Relaxed surfaces of Sc3B4Cl (P-6m2)

Miller indices refer to the conventional cell with roughly a = 3.2 Å, c = 10.8 Å. A slab's termination, or an adsorbate's site, needn't be the most stable one. Unless it was free, the lattice is the bulk crystal's, which may come from another functional.

A (11-23) slab (56 B, 14 Cl and 42 Sc atoms), relaxed in r2SCAN:
112
Lattice="5.54 0 0 0 23.5453 0 0 0 25.1231" pbc="T T F"
Sc 5.505 8.435 7.423
Sc 2.73 20.329 7.59
Sc 0 23.538 7.605
Cl 4.701 5.933 7.667
Cl 1.883 17.888 7.669
B 1.939 9.454 8.247
B 1.909 1.478 8.338
B 3.632 1.502 8.344
B 3.625 9.486 8.265
Sc 2.8 14.432 8.303
B 0.795 13.368 8.422
B 4.763 13.351 8.428
B 4.682 21.391 8.442
B 0.868 21.415 8.47
Sc 0.015 2.886 8.56
Sc 5.533 11.13 8.772
Sc 2.81 7.373 8.9
Sc 0.03 19.253 9.028
Sc 2.773 22.91 9.081
Cl 1.849 4.955 9.393
Cl 4.592 16.837 9.457
B 0.926 8.819 9.586
B 4.622 8.859 9.608
B 1.856 12.797 9.681
B 3.677 12.825 9.707
B 0.914 1.01 9.776
B 4.61 0.967 9.754
B 1.835 20.699 9.783
B 3.702 20.656 9.756
Sc 2.762 2.454 10.321
Sc 0.004 6.716 10.282
Sc 2.764 10.511 10.314
Sc 5.538 14.318 10.357
Sc 2.774 18.549 10.415
Sc 5.535 22.289 10.551
Cl 4.643 4.254 10.955
B 3.696 8.145 11.012
B 1.838 8.179 11.027
Cl 1.842 16.113 11.033
B 0.914 12.12 11.09
B 4.6 12.09 11.074
B 1.844 0.339 11.235
B 0.918 19.96 11.178
B 4.608 19.999 11.196
B 3.681 0.379 11.25
Sc 5.529 1.823 11.848
Sc 2.766 6.028 11.764
Sc 5.534 9.818 11.753
Sc 2.733 13.601 11.75
Sc 5.531 17.84 11.9
Sc 2.765 21.624 11.95
B 0.914 7.48 12.429
B 4.612 7.516 12.447
B 1.841 11.424 12.509
B 3.675 11.462 12.53
Cl 1.863 3.605 12.562
Cl 4.587 15.378 12.562
B 1.841 19.331 12.614
B 3.675 19.293 12.593
B 4.612 23.24 12.676
B 0.914 23.275 12.694
Sc 2.765 9.132 13.173
Sc 5.531 12.916 13.223
Sc 5.529 5.388 13.275
Sc 2.766 1.182 13.359
Sc 2.733 17.154 13.373
Sc 5.534 20.938 13.37
B 3.681 6.832 13.873
B 1.844 6.871 13.888
B 0.918 10.796 13.945
B 4.608 10.757 13.927
B 0.914 18.636 14.033
B 4.6 18.666 14.049
Cl 1.842 14.643 14.09
B 1.838 22.576 14.096
B 3.696 22.611 14.111
Cl 4.643 2.956 14.168
Sc 5.535 8.466 14.572
Sc 2.774 12.206 14.708
Sc 0.004 0.495 14.842
Sc 2.762 4.756 14.802
Sc 5.538 16.437 14.766
Sc 2.764 20.245 14.809
B 0.914 6.201 15.347
B 1.835 10.057 15.34
B 4.61 6.243 15.369
B 3.702 10.1 15.367
B 3.677 17.93 15.416
B 1.856 17.959 15.442
B 0.926 21.936 15.537
B 4.622 21.896 15.515
Cl 1.849 2.256 15.73
Cl 4.592 13.919 15.666
Sc 2.773 7.846 16.042
Sc 0.03 11.502 16.095
Sc 2.81 23.383 16.224
Sc 5.533 19.626 16.351
Sc 0.015 4.324 16.563
B 0.868 9.341 16.653
B 4.682 9.364 16.682
B 0.795 17.388 16.701
B 4.763 17.404 16.695
B 1.909 5.733 16.785
B 3.632 5.708 16.779
Sc 2.8 16.324 16.82
B 1.939 21.302 16.877
B 3.625 21.269 16.859
Cl 4.701 1.277 17.456
Sc 0 7.218 17.518
Sc 2.73 10.427 17.533
Cl 1.883 12.867 17.454
Sc 5.505 22.321 17.7

A (10-14) slab (24 B, 6 Cl and 18 Sc atoms), relaxed in r2SCAN with the first 19 atoms held:
48
Lattice="3.1985 0 0 0 15.4384 0 0 0 26.4775" pbc="T T F"
Sc 1.599 11.831 11.165
B 1.599 9.401 11.312
Cl 1.599 14.543 11.308
B 0 3.616 11.98
Sc 0 1.153 12.093
B 1.599 2.921 12.59
Sc 1.599 5.498 12.594
B 1.599 8.043 12.565
Sc 0 9.843 13.094
B 0 7.413 13.241
Cl 0 12.555 13.237
B 1.599 1.628 13.908
Sc 1.599 14.604 14.022
B 0 0.933 14.519
Sc 0 3.51 14.523
B 0 6.055 14.494
Sc 1.599 7.855 15.023
B 1.599 5.424 15.17
Cl 1.599 10.567 15.166
Cl 1.599 3.537 7.317
Sc 0 5.258 8.255
B 0 7.654 8.427
Sc 1.599 9.46 8.688
B 1.599 7.005 8.852
B 1.599 12.021 8.892
Sc 0 13.673 8.981
Cl 0 1.122 9.322
B 0 11.37 9.421
Sc 1.599 3.122 10.086
B 1.599 5.6 10.083
B 0 4.889 10.655
B 0 10.038 10.654
Sc 0 7.48 10.76
B 0 15.073 15.812
Sc 0 12.634 15.861
Sc 1.599 1.524 16.361
B 1.599 4.077 16.417
B 1.599 14.39 16.417
B 0 3.4 17.03
Sc 0 5.844 17.034
Cl 0 8.515 17.345
B 1.599 13.087 17.671
Sc 1.599 10.758 18.038
B 0 12.391 18.14
B 0 2.008 18.251
Sc 0 14.985 18.404
B 1.599 1.363 18.684
Sc 1.599 3.764 18.862

A (10-14) slab (24 B, 6 Cl and 18 Sc atoms), relaxed in r2SCAN with the first 16 atoms held:
48
Lattice="3.1985 0 0 0 15.4384 0 0 0 25.8058" pbc="T T F"
B 1.599 1.628 11.308
Sc 1.599 14.604 11.422
B 0 0.933 11.918
Sc 0 3.51 11.922
B 0 6.055 11.893
Sc 1.599 7.855 12.422
B 1.599 5.424 12.569
Cl 1.599 10.567 12.565
B 0 15.078 13.237
Sc 0 12.616 13.351
B 1.599 4.067 13.822
B 1.599 14.384 13.847
Sc 1.599 1.522 13.851
Sc 0 5.867 14.351
B 0 3.436 14.498
Cl 0 8.579 14.494
Sc 1.599 3.283 7.577
B 1.599 5.671 7.758
Sc 0 7.473 8.038
B 0 5.016 8.191
B 0 10.038 8.261
Sc 1.599 11.691 8.352
Cl 1.599 14.605 8.577
B 1.599 9.39 8.783
Sc 0 1.129 9.411
B 0 3.606 9.412
B 1.599 2.918 10.008
B 1.599 8.055 9.999
Sc 1.599 5.487 10.088
Sc 0 9.85 10.549
Cl 0 12.575 10.597
B 0 7.413 10.654
B 1.599 13.083 15.141
Sc 1.599 10.641 15.18
B 0 2.075 15.735
B 0 12.394 15.74
Sc 0 14.965 15.689
B 1.599 1.43 16.386
Sc 1.599 3.857 16.369
Cl 1.599 6.564 16.576
B 0 11.074 16.985
Sc 0 8.745 17.338
B 1.599 10.374 17.453
B 1.599 15.414 17.625
Sc 1.599 12.948 17.732
B 0 14.742 18.019
Sc 0 1.705 18.144
Cl 0 4.176 18.527

A (10-17) slab (32 B, 8 Cl and 24 Sc atoms), relaxed in r2SCAN with the first 29 atoms held:
64
Lattice="3.1985 0 0 1.5993 22.171 0 0 0 28.3818" pbc="T T F"
Sc 1.599 2.79 11.753
Sc 1.599 9.277 12.027
B 3.199 20.882 12.012
B 1.599 5.255 12.39
B 1.599 20.052 12.42
Sc 1.599 16.052 12.823
B 3.199 4.469 12.878
Cl 1.599 11.857 12.873
Sc 3.199 0.368 13.097
Sc 3.199 6.854 13.371
B 1.599 18.459 13.355
B 3.199 2.832 13.733
B 3.199 17.63 13.763
B 1.599 2.047 14.221
Cl 3.199 9.434 14.216
Sc 3.199 13.63 14.166
Sc 3.199 20.116 14.44
Sc 1.599 4.432 14.714
B 3.199 16.037 14.699
B 1.599 0.41 15.076
B 1.599 15.207 15.107
Sc 1.599 11.207 15.509
Cl 1.599 7.012 15.559
B 1.599 21.795 15.564
Sc 1.599 17.694 15.783
B 1.599 13.614 16.042
Sc 3.199 2.009 16.057
B 3.199 12.785 16.45
B 1.599 20.158 16.42
Sc 3.199 3.637 7.49
B 3.199 5.907 8.281
B 1.599 5.176 8.54
Sc 1.599 1.129 8.7
Sc 1.599 7.595 9.01
B 1.599 3.516 9.357
B 3.199 2.709 9.774
B 1.599 10.03 9.871
Sc 1.599 20.854 10.061
B 3.199 9.267 10.212
Sc 3.199 11.603 10.383
Sc 3.199 5.169 10.491
B 3.199 1.111 10.649
B 1.599 0.321 11.105
B 3.199 7.672 11.065
Sc 3.199 18.465 11.408
B 1.599 6.884 11.536
Cl 3.199 14.403 11.452
Cl 3.199 4.496 16.707
B 3.199 19.375 16.936
Sc 3.199 15.282 17.047
Sc 3.199 8.829 17.051
B 3.199 11.177 17.336
Sc 3.199 21.765 17.486
B 1.599 10.373 17.615
B 3.199 17.721 17.758
Cl 1.599 2.036 18.068
B 1.599 16.928 18.212
Sc 1.599 12.804 18.52
Sc 1.599 19.281 18.841
B 1.599 15.212 19.023
B 3.199 14.463 19.232
Cl 1.599 21.691 19.52
Sc 3.199 16.731 19.997
Cl 3.199 18.976 21.006

A (21-33) slab (44 B, 11 Cl and 33 Sc atoms), relaxed in r2SCAN with the first 31 atoms held:
88
Lattice="8.4626 0 0 0.6045 11.2001 0 0 0 25.2973" pbc="T T F"
Sc 2.418 6.483 10.699
B 3.022 0.649 10.813
B 0.604 8.105 10.81
B 6.649 0.409 11.47
Cl 1.209 4.181 11.481
B 4.231 7.953 11.492
Sc 4.836 2.075 11.593
Sc 2.418 9.732 11.649
Sc 7.858 6.189 11.704
B 8.463 0.355 11.818
B 6.045 7.811 11.814
B 3.627 0.116 12.475
Cl 6.649 3.887 12.486
B 1.209 7.659 12.497
Sc 1.813 1.781 12.598
Sc 4.836 5.896 12.709
Sc 7.858 9.438 12.654
B 5.44 0.061 12.823
B 3.022 7.517 12.819
Cl 3.627 3.594 13.491
B 6.649 7.365 13.502
B 1.209 11.022 13.48
Sc 7.254 1.487 13.603
Sc 1.813 5.602 13.714
Sc 4.836 9.145 13.658
B 8.463 7.224 13.824
B 3.022 10.968 13.828
Cl 0.604 3.3 14.496
B 3.627 7.072 14.507
B 6.649 10.728 14.485
Sc 4.231 1.194 14.608
Sc 0.623 11.133 6.802
Cl 4.931 5.664 7.188
Sc 3.134 7.612 7.64
Sc 6.042 10.791 7.646
B 1.907 1.344 7.738
B 7.925 9.257 7.703
B 3.524 1.422 7.904
B 1.148 9.077 7.94
Cl 1.835 5.348 8.228
Sc 5.447 2.751 8.275
B 7.263 1.156 8.518
B 4.877 8.9 8.642
Sc 8.48 7.137 8.666
Sc 3.047 10.522 8.685
B 0.575 1.206 8.793
B 6.659 8.767 8.856
Cl 7.276 4.806 9.322
B 4.246 0.999 9.487
Sc 2.406 2.686 9.533
B 1.822 8.53 9.518
Sc 5.461 6.788 9.591
Sc 8.485 10.333 9.743
B 6.047 0.933 9.808
B 3.652 8.385 9.85
Cl 4.242 4.466 10.358
B 1.217 0.731 10.491
Sc 7.837 2.392 10.529
B 7.252 8.224 10.501
Sc 5.446 10.031 10.684
Sc 1.813 8.844 14.645
Sc 7.23 5.279 14.727
B 5.432 6.939 14.824
B 8.459 10.695 14.823
B 0.601 6.796 15.483
B 3.622 10.426 15.458
Sc 1.234 0.88 15.64
Cl 5.996 2.945 15.561
Sc 7.242 8.518 15.634
Sc 4.214 4.962 15.741
B 2.403 6.65 15.794
B 5.444 10.396 15.799
B 6.023 6.475 16.438
B 0.646 10.158 16.522
Sc 6.72 0.695 16.636
B 7.862 6.362 16.688
Sc 4.264 8.279 16.69
B 2.414 9.999 16.718
Cl 2.928 2.523 16.888
Sc 1.208 4.874 16.978
B 3.086 6.28 17.416
B 6.18 9.987 17.387
B 7.77 9.814 17.483
B 4.739 6.146 17.646
Sc 1.227 7.97 17.624
Sc 4.184 11.193 17.674
Cl 8.007 2.97 18.206
Sc 6.759 5.331 18.297

A (21-33) slab (44 B, 11 Cl and 33 Sc atoms), relaxed in r2SCAN with the first 32 atoms held:
88
Lattice="8.4626 0 0 0.6045 11.2001 0 0 0 25.9658" pbc="T T F"
B 6.649 0.409 11.47
Cl 1.209 4.181 11.481
B 4.231 7.953 11.492
Sc 4.836 2.075 11.593
Sc 2.418 9.732 11.649
Sc 7.858 6.189 11.704
B 8.463 0.355 11.818
B 6.045 7.811 11.814
B 3.627 0.116 12.475
Cl 6.649 3.887 12.486
B 1.209 7.659 12.497
Sc 1.813 1.781 12.598
Sc 4.836 5.896 12.709
Sc 7.858 9.438 12.654
B 5.44 0.061 12.823
B 3.022 7.517 12.819
Cl 3.627 3.594 13.491
B 6.649 7.365 13.502
B 1.209 11.022 13.48
Sc 7.254 1.487 13.603
Sc 1.813 5.602 13.714
Sc 4.836 9.145 13.658
B 8.463 7.224 13.824
B 3.022 10.968 13.828
Cl 0.604 3.3 14.496
B 3.627 7.072 14.507
B 6.649 10.728 14.485
Sc 4.231 1.194 14.608
Sc 7.254 5.309 14.719
Sc 1.813 8.851 14.663
B 5.44 6.93 14.829
B 8.463 10.674 14.832
Sc 0.615 11.14 6.814
Sc 3.022 7.771 7.621
Sc 6.044 10.77 7.64
B 1.912 1.334 7.738
B 7.922 9.249 7.705
B 3.538 1.41 7.895
B 1.135 9.093 7.961
Cl 1.987 5.41 8.051
Sc 5.492 2.637 8.308
B 7.28 1.115 8.532
B 4.889 8.828 8.61
Sc 8.499 7.136 8.677
Sc 3.043 10.534 8.708
B 0.59 1.187 8.809
B 6.668 8.746 8.86
Cl 7.174 4.822 9
B 4.248 0.968 9.498
Sc 2.426 2.653 9.541
B 1.821 8.532 9.539
Sc 5.48 6.799 9.686
B 6.054 0.903 9.829
B 3.65 8.387 9.85
Sc 8.486 10.321 9.757
Cl 4.261 4.466 10.289
B 1.218 0.721 10.499
Sc 7.84 2.383 10.522
B 7.262 8.213 10.504
Sc 2.431 6.473 10.649
Sc 5.448 10.016 10.678
B 3.031 0.64 10.835
B 0.619 8.072 10.836
B 0.602 6.774 15.507
B 3.622 10.432 15.48
Cl 6.056 3.009 15.596
Sc 7.256 8.493 15.611
Sc 1.219 0.888 15.693
Sc 4.193 4.932 15.677
B 2.398 6.654 15.792
B 5.45 10.397 15.8
B 6.033 6.431 16.469
B 0.658 10.133 16.532
Cl 3 2.585 16.628
Sc 6.689 0.686 16.747
B 7.86 6.24 16.739
Sc 4.267 8.276 16.704
B 2.433 10.008 16.746
Sc 1.24 4.796 16.914
B 6.194 9.885 17.32
B 3.1 6.277 17.384
B 7.769 9.758 17.462
B 4.718 6.083 17.563
Sc 1.238 7.95 17.632
Sc 3.723 0.078 17.723
Cl 8.456 2.629 17.889
Sc 6.613 4.685 17.878
Cl 5.337 1.858 18.774

A (11-23) slab (28 B, 7 Cl and 21 Sc atoms), relaxed in r2SCAN with the first 21 atoms held:
56
Lattice="5.54 0 0 2.77 11.7727 0 0 0 25.0421" pbc="T T F"
B 1.847 0.296 11.085
B 3.693 0.338 11.103
Cl 4.617 4.257 11.101
B 3.693 8.176 11.099
B 7.387 8.218 11.117
Sc 5.54 1.787 11.75
Sc 5.54 9.817 11.831
Sc 2.77 6.075 11.912
B 7.387 11.417 12.545
Cl 1.847 3.605 12.562
B 6.463 7.524 12.559
B 4.617 7.566 12.578
B 3.693 11.459 12.564
Sc 2.77 1.136 13.211
Sc 2.77 9.166 13.292
Sc 5.54 5.423 13.373
Cl 4.617 2.953 14.022
B 1.847 6.914 14.038
B 3.693 6.873 14.02
B 4.617 10.765 14.006
B 6.463 10.807 14.024
Sc 5.509 8.463 7.516
Sc 2.779 11.733 7.506
Cl 4.675 5.991 7.688
B 1.922 1.464 8.233
B 3.641 1.488 8.242
B 7.457 9.559 8.339
B 3.644 9.577 8.363
Sc 5.576 2.864 8.464
Sc 2.806 7.423 8.972
Sc 5.552 11.098 8.952
Cl 1.834 4.983 9.452
B 4.62 0.946 9.643
B 0.924 0.982 9.661
B 6.477 8.835 9.669
B 4.612 8.879 9.694
Sc 2.77 2.445 10.234
Sc 5.551 6.736 10.388
Sc 2.772 10.482 10.435
Sc 5.546 0.493 14.711
Sc 2.779 4.687 14.761
Sc 5.542 8.488 14.756
B 4.639 6.217 15.433
B 6.46 6.19 15.412
B 7.399 10.136 15.435
B 3.701 10.177 15.454
Cl 1.825 2.225 15.632
Sc 5.586 11.632 16.121
Sc 2.772 7.882 16.32
B 3.577 5.649 16.688
B 2.004 5.662 16.688
Sc 5.581 4.556 16.79
B 6.401 9.529 16.789
B 4.715 9.565 16.807
Cl 4.687 1.295 17.391
Sc 2.738 10.595 17.614

A (11-20) slab (28 B, 7 Cl and 21 Sc atoms), relaxed in r2SCAN:
56
Lattice="5.54 0 0 0 10.7507 0 0 0 24.4956" pbc="T T F"
Cl 1.621 5.375 6.979
Sc 0.079 3.093 7.265
Sc 0.079 7.658 7.265
Sc 0.015 0 7.386
B 1.945 1.735 7.611
B 3.642 1.776 7.593
B 1.945 9.015 7.611
B 3.642 8.974 7.593
Cl 4.582 5.375 8.844
Sc 2.767 3.408 9.019
Sc 2.767 7.342 9.019
Sc 2.787 0 9.081
B 0.929 1.795 9.087
B 4.631 1.764 9.073
B 0.929 8.955 9.087
B 4.631 8.987 9.073
Sc 5.526 3.405 10.636
Cl 1.827 5.375 10.578
Sc 5.526 7.345 10.636
Sc 0.005 0 10.664
B 1.844 1.778 10.669
B 3.695 1.817 10.665
B 3.695 8.933 10.665
B 1.844 8.973 10.669
Sc 2.762 0 12.248
B 0.917 1.808 12.248
B 4.62 1.775 12.248
Sc 2.769 3.407 12.248
Cl 4.606 5.375 12.248
Sc 2.769 7.343 12.248
B 0.917 8.943 12.248
B 4.62 8.976 12.248
Sc 0.005 0 13.831
B 1.844 1.778 13.827
B 3.695 1.817 13.831
B 3.695 8.933 13.831
B 1.844 8.973 13.827
Sc 5.526 3.405 13.859
Cl 1.827 5.375 13.918
Sc 5.526 7.345 13.859
Sc 2.787 0 15.415
B 0.929 1.795 15.409
B 4.631 1.764 15.423
B 0.929 8.955 15.409
B 4.631 8.987 15.423
Sc 2.767 3.408 15.476
Sc 2.767 7.342 15.476
Cl 4.582 5.375 15.651
B 1.945 1.735 16.884
B 3.642 1.776 16.903
B 1.945 9.015 16.884
B 3.642 8.974 16.903
Sc 0.015 0 17.11
Sc 0.079 3.093 17.23
Sc 0.079 7.658 17.23
Cl 1.621 5.375 17.517
